Relaxed point defects in LuAlAu (Pnma)

Each is one defect in a periodic cell, named by the atoms that it adds and removes. Nearby atoms may have rearranged, and its site needn't be the most stable one. Unless it was free, the lattice is the bulk crystal's, which may come from another functional.

One Al vacancy (Al15Au16Lu16), relaxed in r2SCAN:
47
Lattice="-7.0083 0 7.7037 7.0083 -8.7634 0 14.0166 -17.5269 15.4074" pbc="T T T"
Lu 3.448 -5.462 1.535
Lu 7.011 -9.701 2.213
Au 1.982 -3.3 3.121
Al 4.72 -7.668 3.274
Al 2.292 -5.5 4.45
Au 5.035 -9.863 4.574
Lu 0.053 -3.264 5.365
Lu 3.527 -7.668 6.231
Au 1.478 -5.483 6.985
Al 5.794 -9.85 7.1
Al -1.241 -5.453 7.087
Al 8.221 -12.042 8.337
Au 12.486 -16.431 8.444
Au 5.495 -12.04 8.449
Lu 10.447 -14.269 9.23
Lu 3.438 -9.83 9.23
Lu 7.011 -14.399 9.917
Lu 13.957 -18.599 10.045
Au 8.99 -12.036 10.825
Al 4.741 -12.055 10.944
Au 2.035 -7.668 10.864
Al 11.77 -16.431 10.971
Al 9.302 -14.209 12.151
Al 2.294 -9.891 12.151
Au 12.033 -18.635 12.289
Au 5.035 -14.237 12.277
Lu 7.061 -12.072 13.069
Lu 0.06 -7.668 13.054
Lu 10.57 -16.431 13.859
Lu 3.571 -12.081 13.892
Au 8.533 -14.233 14.665
Au 1.525 -9.866 14.665
Al 12.776 -18.646 14.79
Al 5.794 -14.249 14.804
Al 15.229 -20.821 16.041
Al 8.223 -16.431 15.994
Au 19.398 -25.195 16.106
Au 12.504 -20.823 16.152
Lu 10.456 -18.637 16.943
Lu 13.957 -23.027 17.748
Au 8.996 -16.431 18.515
Al 11.749 -20.808 18.648
Al 9.301 -18.599 19.857
Au 12.033 -22.991 19.993
Lu 7.092 -16.431 20.896
Lu 10.58 -20.782 21.596
Au 8.487 -18.617 22.393
